Relaxed surfaces of IrZr3 (P4/mmm)

Miller indices refer to the conventional cell with roughly a = 3.4 Å, c = 7.1 Å. A slab's termination, or an adsorbate's site, needn't be the most stable one. Unless it was free, the lattice is the bulk crystal's, which may come from another functional.

A (110) slab (6 Ir and 18 Zr atoms), relaxed in r2SCAN:
24
Lattice="4.7091 0 0 0 7.3292 0 0 0 26.7728" pbc="T T F"
Zr 2.355 1.523 7.514
Zr 2.355 5.807 7.514
Ir 0 0 7.69
Zr 0 3.665 7.678
Ir 2.355 0 9.743
Zr 2.355 3.665 9.779
Zr 0 1.619 9.864
Zr 0 5.71 9.864
Ir 0 0 12.214
Zr 2.355 1.605 12.219
Zr 0 3.665 12.218
Zr 2.355 5.724 12.219
Ir 2.355 0 14.559
Zr 0 1.605 14.554
Zr 2.355 3.665 14.555
Zr 0 5.724 14.554
Zr 2.355 1.619 16.909
Zr 2.355 5.71 16.909
Ir 0 0 17.03
Zr 0 3.665 16.994
Ir 2.355 0 19.083
Zr 2.355 3.665 19.095
Zr 0 1.523 19.259
Zr 0 5.807 19.259

A (110) slab with Zr6 beyond the crystal's formula (8 Ir and 30 Zr atoms), relaxed in r2SCAN:
38
Lattice="4.7091 0 0 0 14.6583 0 0 0 26.7728" pbc="T T F"
Zr 0 3.665 7.615
Zr 2.355 1.309 7.747
Zr 2.355 6.02 7.747
Zr 2.355 3.665 9.672
Zr 0 1.737 9.85
Zr 0 5.592 9.85
Zr 0 8.716 9.849
Zr 0 13.271 9.849
Zr 2.355 10.994 9.932
Ir 2.355 0.166 9.979
Ir 2.355 7.163 9.979
Zr 0 10.994 11.986
Zr 2.355 8.922 12.139
Zr 2.355 13.066 12.139
Ir 0 7.354 12.196
Ir 0 14.634 12.196
Zr 2.355 1.731 12.297
Zr 2.355 5.598 12.297
Zr 0 3.665 12.415
Zr 2.355 10.994 14.358
Zr 0 9.061 14.476
Zr 0 12.927 14.476
Ir 2.355 0.025 14.577
Zr 0 1.592 14.634
Zr 0 5.737 14.634
Ir 2.355 7.304 14.577
Zr 2.355 3.665 14.787
Zr 0 3.665 16.84
Ir 0 7.495 16.794
Ir 0 14.492 16.794
Zr 2.355 1.387 16.924
Zr 2.355 5.942 16.924
Zr 2.355 9.067 16.923
Zr 2.355 12.921 16.923
Zr 0 10.994 17.1
Zr 0 8.638 19.026
Zr 0 13.349 19.026
Zr 2.355 10.994 19.157

A (110) slab with Zr8 beyond the crystal's formula (8 Ir and 32 Zr atoms), relaxed in r2SCAN:
40
Lattice="4.7091 0 0 0 14.6583 0 0 0 24.4183" pbc="T T F"
Zr 0 0 7.147
Zr 2.355 5.801 7.521
Zr 2.355 8.858 7.521
Zr 2.355 1.707 7.559
Zr 2.355 12.951 7.559
Zr 0 3.651 7.665
Ir 0 7.329 7.693
Zr 0 11.007 7.665
Ir 2.355 0 9.599
Zr 2.355 3.706 9.844
Ir 2.355 7.329 9.769
Zr 2.355 10.952 9.844
Zr 0 1.611 9.891
Zr 0 5.71 9.864
Zr 0 8.948 9.864
Zr 0 13.047 9.891
Ir 0 0 12.209
Zr 2.355 1.579 12.209
Zr 0 3.659 12.209
Zr 2.355 5.729 12.209
Ir 0 7.329 12.209
Zr 2.355 8.929 12.209
Zr 0 10.999 12.209
Zr 2.355 13.08 12.209
Zr 0 1.611 14.528
Zr 0 13.047 14.528
Zr 2.355 3.706 14.574
Zr 0 5.71 14.554
Ir 2.355 7.329 14.649
Zr 0 8.948 14.554
Zr 2.355 10.952 14.574
Ir 2.355 0 14.819
Ir 0 7.329 16.726
Zr 0 3.651 16.754
Zr 0 11.007 16.754
Zr 2.355 1.707 16.859
Zr 2.355 5.801 16.897
Zr 2.355 8.858 16.897
Zr 2.355 12.951 16.859
Zr 0 0 17.271

A (110) slab with Zr6 beyond the crystal's formula (8 Ir and 30 Zr atoms), relaxed in r2SCAN:
38
Lattice="7.3292 0 0 0 9.4183 0 0 0 24.4183" pbc="T T F"
Zr 1.543 2.246 7.599
Zr 5.786 2.246 7.599
Zr 3.665 4.709 7.634
Zr 1.543 7.173 7.599
Zr 5.786 7.173 7.599
Ir 0 0 7.71
Zr 3.665 0 7.725
Ir 0 2.377 9.756
Zr 3.665 2.404 9.803
Zr 1.578 4.709 9.799
Zr 5.751 4.709 9.799
Ir 0 7.042 9.756
Zr 3.665 7.014 9.803
Zr 1.638 0 9.93
Zr 5.691 0 9.93
Ir 0 0 12.209
Zr 3.665 0 12.209
Zr 1.628 2.397 12.209
Zr 5.701 2.397 12.209
Ir 0 4.709 12.209
Zr 3.665 4.709 12.209
Zr 1.628 7.022 12.209
Zr 5.701 7.022 12.209
Zr 1.638 0 14.488
Zr 5.691 0 14.488
Zr 3.665 2.404 14.615
Zr 1.578 4.709 14.619
Zr 5.751 4.709 14.619
Zr 3.665 7.014 14.615
Ir 0 2.377 14.662
Ir 0 7.042 14.662
Ir 0 0 16.709
Zr 3.665 0 16.693
Zr 1.543 2.246 16.819
Zr 5.786 2.246 16.819
Zr 3.665 4.709 16.784
Zr 1.543 7.173 16.819
Zr 5.786 7.173 16.819

A (110) slab with Zr8 beyond the crystal's formula (4 Ir and 20 Zr atoms), relaxed in r2SCAN:
24
Lattice="4.7091 0 0 0 7.3292 0 0 0 26.7728" pbc="T T F"
Zr 0 0 7.143
Zr 2.355 1.684 7.548
Zr 2.355 5.646 7.548
Zr 0 3.665 7.632
Ir 2.355 0 9.651
Zr 0 1.656 9.846
Zr 0 5.673 9.846
Zr 2.355 3.665 9.872
Ir 0 0 12.034
Zr 0 3.665 12.242
Zr 2.355 1.551 12.255
Zr 2.355 5.778 12.255
Zr 0 1.551 14.518
Zr 2.355 3.665 14.531
Zr 0 5.778 14.518
Ir 2.355 0 14.739
Zr 2.355 1.656 16.926
Zr 0 3.665 16.901
Zr 2.355 5.673 16.926
Ir 0 0 17.121
Zr 2.355 3.665 19.141
Zr 0 1.684 19.225
Zr 0 5.646 19.225
Zr 2.355 0 19.63
